Relaxed crystal structures

Cs2CeI6 (Fm-3m), relaxed in r2SCAN+rVV10:
{"group": "Fm-3m", "cell": {"a": 11.816}, "sites": [["Cs", "8c", 0.25, 0.25, 0.25], ["Ce", "4a", 0, 0, 0], ["I", "24e", 0.2544, 0, 0]]}

Cs2GeBr6 (Fm-3m), relaxed in r2SCAN+rVV10:
{"group": "Fm-3m", "cell": {"a": 10.627}, "sites": [["Cs", "8c", 0.25, 0.25, 0.25], ["Ge", "4a", 0, 0, 0], ["Br", "24e", 0.2353, 0, 0]]}

Cs2SiI6 (Fm-3m), relaxed in r2SCAN+rVV10:
{"group": "Fm-3m", "cell": {"a": 11.361}, "sites": [["Cs", "8c", 0.25, 0.25, 0.25], ["Si", "4a", 0, 0, 0], ["I", "24e", 0.2366, 0, 0]]}

Cs2PbCl6 (Fm-3m), relaxed in r2SCAN+rVV10:
{"group": "Fm-3m", "cell": {"a": 10.364}, "sites": [["Cs", "8c", 0.25, 0.25, 0.25], ["Pb", "4a", 0, 0, 0], ["Cl", "24e", 0.2453, 0, 0]]}

Cs2ZrI6 (P-3m1), relaxed in r2SCAN+rVV10:
{"group": "P-3m1", "cell": {"a": 8.144, "c": 6.734}, "sites": [["Cs", "2d", "1/3", "2/3", 0.7576], ["Zr", "1a", 0, 0, 0], ["I", "6i", 0.1663, 0.8337, 0.2437]]}

Cs2ZrI6 (P63mc), relaxed in r2SCAN+rVV10:
{"group": "P6_3mc", "cell": {"a": 8.175, "c": 13.416}, "sites": [["Cs", "2a", 0, 0, 0.125], ["Cs", "2b", "1/3", "2/3", 0.8714], ["Zr", "2b", "1/3", "2/3", 0.2481], ["I", "6c", 0.4977, 0.5023, 0.1235], ["I", "6c", 0.1668, 0.8332, 0.3691]]}
